Relaxed structures: Pbcn Mo2C(111) on Fd-3m C(100)

1 cell of Mo2C(111) on 8 of C(100), with [10-1] along [010]; the film is strained by +4.1% and −0.9% in the plane and −1.0% along its normal. The learned potential PET-MAD placed the film on the substrate, for up to three pairs of terminations. DFT then relaxed up to 6 Å on each side of the interface, with the rest of the substrate held and the rest of the film rigid, and the same atoms of each slab alone.

The strained slab of Pbcn Mo2C(111) alone (16 C and 32 Mo atoms), relaxed in r2SCAN+rVV10:
48
Lattice="-5.0329 5.0329 0 -2.5165 -7.5494 0 0 0 24" pbc="T T F"
Mo -4.854 0.846 6.506
Mo -2.382 0.101 6.797
C -5.826 -2.914 7.391
C -2.119 -1.775 7.405
Mo -4.987 3.274 7.368
Mo -4.482 -4.452 7.578
Mo -7.145 -1.403 7.941
Mo -4.191 -1.683 8.095
C -5.593 -0.035 8.191
C -1.724 1.166 8.328
Mo -1.975 -3.516 8.545
Mo -3.886 1.202 8.84
Mo -1.557 -0.647 9.354
Mo -6.167 -3.451 9.587
Mo -3.85 -5.299 10.093
Mo -5.845 -0.528 10.298
C -2.192 -3.977 10.563
C -3.431 2.268 10.612
Mo -3.605 -2.388 10.776
Mo -5.539 2.298 11.156
C -5.686 -2.357 11.326
C -1.911 -1.157 11.35
Mo -3.317 0.402 11.57
Mo -0.25 0.163 11.796
Mo -5.523 -4.201 12.33
Mo -2.545 -4.484 12.597
Mo -5.26 -1.292 13.08
Mo -2.221 -1.572 13.346
C -2.359 -6.329 13.546
C -3.625 -0.025 13.59
Mo -5.011 1.554 13.788
Mo -1.94 1.214 14.123
C -2.055 -3.412 14.337
C -3.327 2.815 14.321
Mo -4.695 4.405 14.519
Mo -4.179 -3.425 14.772
Mo -1.946 -5.275 15.29
Mo -3.892 -0.597 15.634
Mo -1.608 -2.444 16.118
Mo -3.551 2.433 16.324
C -5.045 3.899 16.642
C -3.711 -2.371 16.686
Mo -1.371 0.484 16.69
Mo -5.925 -2.316 16.843
Mo -3.633 -4.284 17.253
C -3.421 0.617 17.301
C -2.22 -5.842 17.441
Mo -5.516 0.489 17.393

The interface (144 C, 16 H and 32 Mo atoms), relaxed in r2SCAN+rVV10:
192
Lattice="-5.0329 5.0329 0 -2.5165 -7.5494 0 0 0 40.32" pbc="T T F"
H -2.762 -6.29 6.932
H -5.279 -3.773 6.932
H -2.762 -3.773 6.932
H -5.279 -1.257 6.932
H -2.762 -1.257 6.932
H -5.279 1.26 6.932
H -2.762 1.26 6.932
H -5.279 3.776 6.932
H -3.878 -3.777 7.697
H -1.362 -3.777 7.697
H -6.395 -1.261 7.697
H -3.878 -1.261 7.697
H -1.362 -1.261 7.697
H -3.878 1.256 7.697
H -1.362 1.256 7.697
H -3.878 3.772 7.697
C -2.368 -6.29 7.949
C -4.884 -3.774 7.949
C -2.368 -3.774 7.949
C -4.884 -1.257 7.949
C -2.368 -1.257 7.949
C -4.884 1.259 7.949
C -2.368 1.259 7.949
C -4.884 3.776 7.949
C -2.522 -5.032 8.784
C -5.038 -2.516 8.784
C -2.522 -2.516 8.784
C -5.038 0.001 8.784
C -2.522 0.001 8.784
C -0.005 0.001 8.784
C -5.038 2.517 8.784
C -2.522 2.517 8.784
C -3.776 -5.032 9.683
C -6.293 -2.516 9.683
C -3.776 -2.516 9.683
C -1.26 -2.516 9.683
C -6.293 0 9.683
C -3.776 0 9.683
C -1.26 0 9.683
C -3.776 2.517 9.683
C -3.774 -3.775 10.566
C -1.258 -3.775 10.566
C -6.291 -1.258 10.566
C -3.774 -1.258 10.566
C -1.258 -1.258 10.566
C -3.774 1.258 10.566
C -1.258 1.258 10.566
C -3.774 3.774 10.566
C -2.517 -6.292 11.454
C -5.033 -3.775 11.454
C -2.517 -3.775 11.454
C -5.033 -1.259 11.454
C -2.517 -1.259 11.454
C -5.033 1.258 11.454
C -2.517 1.258 11.454
C -5.033 3.774 11.454
C -2.517 -5.033 12.34
C -5.033 -2.516 12.34
C -2.517 -2.517 12.34
C -5.033 0 12.34
C -2.517 0 12.34
C 0 0 12.34
C -5.033 2.517 12.34
C -2.517 2.517 12.34
C -3.775 -5.033 13.23
C -6.291 -2.516 13.23
C -3.775 -2.516 13.23
C -1.258 -2.517 13.23
C -6.291 0 13.23
C -3.775 0 13.23
C -1.258 0 13.23
C -3.775 2.517 13.23
C -3.775 -3.775 14.119
C -1.258 -3.775 14.119
C -6.291 -1.258 14.119
C -3.775 -1.258 14.119
C -1.258 -1.258 14.119
C -3.775 1.258 14.119
C -1.258 1.258 14.119
C -3.775 3.775 14.119
C -2.517 -6.291 15.009
C -5.033 -3.775 15.009
C -2.517 -3.775 15.009
C -5.033 -1.258 15.009
C -2.517 -1.258 15.009
C -5.033 1.258 15.009
C -2.517 1.258 15.009
C -5.033 3.775 15.009
C -2.517 -5.033 15.899
C -5.033 -2.516 15.899
C -2.517 -2.517 15.899
C -5.033 0 15.899
C -2.517 0 15.899
C 0 0 15.899
C -5.033 2.517 15.899
C -2.517 2.517 15.899
C -3.775 -5.033 16.788
C -6.291 -2.516 16.788
C -3.775 -2.516 16.788
C -1.258 -2.517 16.788
C -6.291 0 16.788
C -3.775 0 16.788
C -1.258 0 16.788
C -3.775 2.517 16.788
C -6.28 -3.78 17.681
C -3.78 -3.76 17.688
C -1.263 -3.775 17.666
C -6.281 -1.258 17.673
C -3.776 -1.26 17.698
C -1.263 -1.262 17.669
C -3.772 1.25 17.681
C -1.266 1.264 17.666
C -2.519 -6.277 18.51
C -5.04 1.226 18.547
C -5.035 3.756 18.521
C -5.02 -3.768 18.622
C -2.524 -3.745 18.558
C -5.025 -1.274 18.617
C -2.517 -1.248 18.591
C -2.514 1.264 18.595
C -7.529 -2.51 19.337
C -2.528 -5.004 19.377
C -5.049 2.457 19.392
C -5.027 -5.025 19.515
C -2.512 -2.484 19.499
C -5.042 -0.018 19.479
C -2.491 0.008 19.489
C -5.034 -2.52 19.573
C -6.356 -0.018 20.301
C -1.154 -0.002 20.3
C -3.844 2.526 20.323
C -3.707 -5.026 20.387
C -6.38 -2.515 20.358
C -1.236 -2.538 20.351
C -3.762 0.005 20.432
C -3.725 -2.488 20.529
C -1.357 -3.825 21.143
C -6.748 -1.261 21.145
C -0.803 -1.276 21.101
C -4.278 3.77 21.09
C -3.266 -6.293 21.162
C -3.821 1.34 21.223
C -3.623 -3.824 21.316
C -3.677 -1.182 21.404
C -2.373 -4.052 22.35
Mo -2.123 0.028 22.452
C -3.378 1.811 22.59
Mo -5.199 0.638 22.721
Mo -4.768 3.479 23.111
Mo -2.111 -6.187 23.326
Mo -4.424 -4.319 23.306
C -5.718 -2.746 23.405
C -1.948 -1.55 23.593
Mo -4.145 -1.471 23.83
Mo -1.871 -3.335 24.368
Mo -3.74 1.441 24.721
Mo -1.5 -0.388 25.211
Mo -6.032 -3.172 25.482
C -2.367 -6.636 25.613
C -3.628 -0.441 25.657
Mo -3.732 -5.094 25.897
Mo -5.715 -0.385 26.121
C -2.067 -3.833 26.414
C -3.345 2.499 26.468
Mo -3.459 -2.245 26.647
Mo -5.469 2.536 26.892
Mo -3.155 0.641 27.41
Mo -2.704 -7.182 27.675
Mo -5.431 -4.019 28.192
Mo -2.39 -4.276 28.41
C -3.771 -2.71 28.643
C -5.033 3.556 28.649
Mo -5.149 -1.122 28.852
Mo -2.088 -1.46 29.222
C -2.219 -6.131 29.37
C -3.488 0.119 29.433
Mo -4.844 1.717 29.67
Mo -1.823 1.427 29.85
Mo -7.07 -2.912 30.377
Mo -4.116 -3.198 30.637
Mo -1.764 -5.074 31.115
Mo -3.655 -0.328 31.467
C -3.921 -5.039 31.613
C -5.109 1.227 31.748
Mo -1.478 -2.148 31.891
Mo -3.534 2.588 32.013
Mo -1.188 0.606 32.382
C -3.56 -2.111 32.524
C -4.845 4.105 32.557
Mo -5.717 -2.086 32.652
Mo -3.229 -3.971 33.155
Mo -5.824 0.378 33.439

The strained slab of Pbcn Mo2C(111) alone (16 C and 32 Mo atoms), relaxed in r2SCAN+rVV10:
48
Lattice="-5.0329 5.0329 0 -2.5165 -7.5494 0 0 0 24" pbc="T T F"
C -3.398 2.002 6.546
C -2.256 -4.459 6.638
Mo -5.172 0.72 6.624
Mo -1.988 0.448 6.768
Mo -4.691 3.539 7.146
Mo -4.244 -4.325 7.307
C -5.583 -2.674 7.305
C -1.898 -1.476 7.277
Mo -7.039 -1.198 7.684
Mo -4.006 -1.383 7.87
Mo -1.67 -3.24 8.334
Mo -3.667 1.468 8.693
Mo -1.463 -0.402 9.19
Mo -5.964 -3.2 9.446
C -2.294 -6.659 9.678
C -3.562 -0.415 9.662
Mo -3.683 -5.062 9.865
Mo -5.635 -0.358 10.213
C -2.002 -3.813 10.382
C -3.264 2.504 10.448
Mo -3.405 -2.257 10.639
Mo -5.39 2.491 10.91
Mo -3.105 0.65 11.414
Mo -2.638 -7.176 11.677
Mo -5.366 -4.013 12.194
Mo -2.325 -4.271 12.411
C -3.706 -2.704 12.645
C -4.968 3.562 12.65
Mo -5.084 -1.116 12.853
Mo -2.023 -1.454 13.223
C -2.154 -6.126 13.371
C -3.423 0.125 13.434
Mo -4.779 1.723 13.671
Mo -1.758 1.433 13.852
Mo -7.005 -2.906 14.378
Mo -4.051 -3.192 14.638
Mo -1.699 -5.068 15.116
Mo -3.59 -0.322 15.469
C -3.856 -5.033 15.614
C -5.044 1.233 15.75
Mo -1.413 -2.142 15.892
Mo -3.468 2.594 16.014
Mo -1.123 0.612 16.384
C -3.495 -2.105 16.526
C -4.78 4.111 16.558
Mo -5.652 -2.08 16.653
Mo -3.164 -3.965 17.156
Mo -5.758 0.384 17.441

The interface (144 C, 16 H and 32 Mo atoms), relaxed in r2SCAN+rVV10:
192
Lattice="-5.0329 5.0329 0 -2.5165 -7.5494 0 0 0 40.32" pbc="T T F"
H -2.762 -6.29 6.847
H -5.279 -3.773 6.847
H -2.762 -3.773 6.847
H -5.279 -1.257 6.847
H -2.762 -1.257 6.847
H -5.279 1.26 6.847
H -2.762 1.26 6.847
H -5.279 3.776 6.847
H -3.878 -3.777 7.612
H -1.362 -3.777 7.612
H -6.395 -1.261 7.612
H -3.878 -1.261 7.612
H -1.362 -1.261 7.612
H -3.878 1.256 7.612
H -1.362 1.256 7.612
H -3.878 3.772 7.612
C -2.368 -6.29 7.864
C -4.884 -3.774 7.864
C -2.368 -3.774 7.864
C -4.884 -1.257 7.864
C -2.368 -1.257 7.864
C -4.884 1.259 7.864
C -2.368 1.259 7.864
C -4.884 3.776 7.864
C -2.522 -5.032 8.699
C -5.038 -2.516 8.699
C -2.522 -2.516 8.699
C -5.038 0.001 8.699
C -2.522 0.001 8.699
C -0.005 0.001 8.699
C -5.038 2.517 8.699
C -2.522 2.517 8.699
C -3.776 -5.032 9.598
C -6.293 -2.516 9.598
C -3.776 -2.516 9.598
C -1.26 -2.516 9.598
C -6.293 0 9.598
C -3.776 0 9.598
C -1.26 0 9.598
C -3.776 2.517 9.598
C -3.774 -3.775 10.481
C -1.258 -3.775 10.481
C -6.291 -1.258 10.481
C -3.774 -1.258 10.481
C -1.258 -1.258 10.481
C -3.774 1.258 10.481
C -1.258 1.258 10.481
C -3.774 3.774 10.481
C -2.517 -6.292 11.369
C -5.033 -3.775 11.369
C -2.517 -3.775 11.369
C -5.033 -1.259 11.369
C -2.517 -1.259 11.369
C -5.033 1.258 11.369
C -2.517 1.258 11.369
C -5.033 3.774 11.369
C -2.517 -5.033 12.255
C -5.033 -2.516 12.255
C -2.517 -2.517 12.255
C -5.033 0 12.255
C -2.517 0 12.255
C 0 0 12.255
C -5.033 2.517 12.255
C -2.517 2.517 12.255
C -3.775 -5.033 13.145
C -6.291 -2.516 13.145
C -3.775 -2.516 13.145
C -1.258 -2.517 13.145
C -6.291 0 13.145
C -3.775 0 13.145
C -1.258 0 13.145
C -3.775 2.517 13.145
C -3.775 -3.775 14.035
C -1.258 -3.775 14.035
C -6.291 -1.258 14.035
C -3.775 -1.258 14.035
C -1.258 -1.258 14.035
C -3.775 1.258 14.035
C -1.258 1.258 14.035
C -3.775 3.775 14.035
C -2.517 -6.291 14.924
C -5.033 -3.775 14.924
C -2.517 -3.775 14.924
C -5.033 -1.258 14.924
C -2.517 -1.258 14.924
C -5.033 1.258 14.924
C -2.517 1.258 14.924
C -5.033 3.775 14.924
C -2.517 -5.033 15.814
C -5.033 -2.516 15.814
C -2.517 -2.517 15.814
C -5.033 0 15.814
C -2.517 0 15.814
C 0 0 15.814
C -5.033 2.517 15.814
C -2.517 2.517 15.814
C -3.775 -5.033 16.704
C -6.291 -2.516 16.704
C -3.775 -2.516 16.704
C -1.258 -2.517 16.704
C -6.291 0 16.704
C -3.775 0 16.704
C -1.258 0 16.704
C -3.775 2.517 16.704
C -6.292 -3.77 17.578
C -3.76 -3.784 17.6
C -1.264 -3.769 17.601
C -6.296 -1.253 17.591
C -3.768 -1.261 17.591
C -1.27 -1.248 17.604
C -1.253 1.25 17.605
C -3.779 1.254 17.578
C -5.021 -3.796 18.446
C -5.031 -1.258 18.44
C -2.506 -6.277 18.529
C -2.511 -3.78 18.544
C -2.527 -1.276 18.535
C -2.519 1.223 18.471
C -5.038 1.278 18.456
C -5.037 3.813 18.467
C -5.013 -2.524 19.284
C -5.047 0.001 19.305
C -2.511 2.446 19.315
C -5.036 2.589 19.313
C -2.509 -7.523 19.408
C -2.563 -0.014 19.413
C -2.494 -5.022 19.482
C -2.525 -2.544 19.47
C -3.771 2.512 20.148
C -6.198 -2.505 20.232
C -3.799 -5.071 20.337
C -3.862 -2.538 20.317
C -1.192 -2.497 20.31
C -6.193 0.019 20.346
C -3.861 0.008 20.262
C -1.288 0.013 20.341
C -5.86 -3.832 20.968
C -4.167 1.309 20.984
C -4.269 -3.822 21.079
C -5.832 -1.267 21.138
C -4.184 -1.27 21.125
C -5.764 1.311 21.127
C -1.266 -1.267 21.159
C -1.393 1.246 21.244
Mo -4.763 4.679 22.303
Mo -2.917 2.155 22.597
Mo -2.616 -0.901 22.842
C -4.113 0.518 23.2
C -5.499 -3.175 23.305
Mo -5.757 1.861 23.329
Mo -5.41 -1.018 23.459
C -2.038 -4.756 23.697
Mo -3.541 -3.277 23.908
C -0.808 -0.969 23.915
Mo -3.384 -6.268 24.235
Mo -4.026 3.779 24.887
Mo -3.704 0.993 25.145
Mo -1.859 -1.399 25.614
Mo -1.589 -4.448 25.77
C -3.157 -3.043 25.995
C -1.852 0.744 26.046
Mo -4.726 -1.657 26.267
Mo -4.375 -4.728 26.587
C -5.968 -3.32 26.823
C -4.778 0.449 26.832
Mo -2.516 -6.962 27.021
Mo -4.797 2.571 27.314
Mo -2.923 0.252 27.8
Mo -2.64 -2.727 28.067
Mo -5.824 0.003 28.555
Mo -5.544 -3.065 28.817
C -7.106 -1.66 29.021
C -5.829 2.119 29.029
Mo -3.653 -5.297 29.252
Mo -0.794 -0.824 29.613
C -3.72 -3.222 29.815
C -2.377 0.578 29.809
Mo -3.971 1.946 30.002
Mo -3.674 -1.085 30.228
Mo -1.87 -3.349 30.771
Mo -6.614 -1.277 31.003
Mo -4.692 -3.725 31.636
Mo -1.94 0.846 31.821
C -4.754 -1.488 31.949
C -3.461 2.24 32.139
Mo -5.043 3.636 32.216
Mo -4.822 0.686 32.386
Mo -2.858 -1.666 32.758
C -2.683 -6.879 32.886
C -1.279 -2.974 32.925
Mo -2.52 -4.712 32.978
Mo -5.824 -1.914 33.516

The strained slab of Pbcn Mo2C(111) alone (16 C and 32 Mo atoms), relaxed in r2SCAN+rVV10:
48
Lattice="-5.0329 5.0329 0 -2.5165 -7.5494 0 0 0 25.6" pbc="T T F"
Mo -4.713 4.43 7.182
C -5.34 -3.198 7.766
C -4.247 0.445 7.773
Mo -2.952 2.155 7.773
Mo -2.699 -0.891 7.973
Mo -5.759 1.813 8.295
C -2.087 -4.796 8.528
Mo -5.515 -1.122 8.552
C -0.764 -1.065 8.71
Mo -3.59 -3.397 8.907
Mo -3.357 -6.411 9.073
Mo -3.949 3.784 9.692
Mo -3.671 0.87 9.943
Mo -1.849 -1.431 10.455
Mo -1.554 -4.455 10.679
C -3.152 -3.091 10.907
C -1.813 0.697 10.9
Mo -4.739 -1.686 11.126
Mo -4.375 -4.782 11.484
C -5.963 -3.381 11.695
C -4.744 0.403 11.694
Mo -2.505 -7 11.909
Mo -4.761 2.522 12.168
Mo -2.896 0.234 12.672
Mo -2.613 -2.745 12.939
Mo -5.797 -0.014 13.427
Mo -5.518 -3.083 13.69
C -7.08 -1.678 13.893
C -5.802 2.101 13.901
Mo -3.626 -5.314 14.125
Mo -0.768 -0.842 14.485
C -3.693 -3.239 14.687
C -2.35 0.561 14.681
Mo -3.945 1.928 14.874
Mo -3.647 -1.103 15.1
Mo -1.843 -3.367 15.643
Mo -6.587 -1.294 15.875
Mo -4.665 -3.743 16.508
Mo -1.913 0.828 16.693
C -4.727 -1.506 16.821
C -3.435 2.222 17.011
Mo -5.017 3.619 17.088
Mo -4.795 0.669 17.258
Mo -2.832 -1.684 17.63
C -2.656 -6.896 17.759
C -1.252 -2.992 17.798
Mo -2.493 -4.729 17.85
Mo -5.797 -1.932 18.388
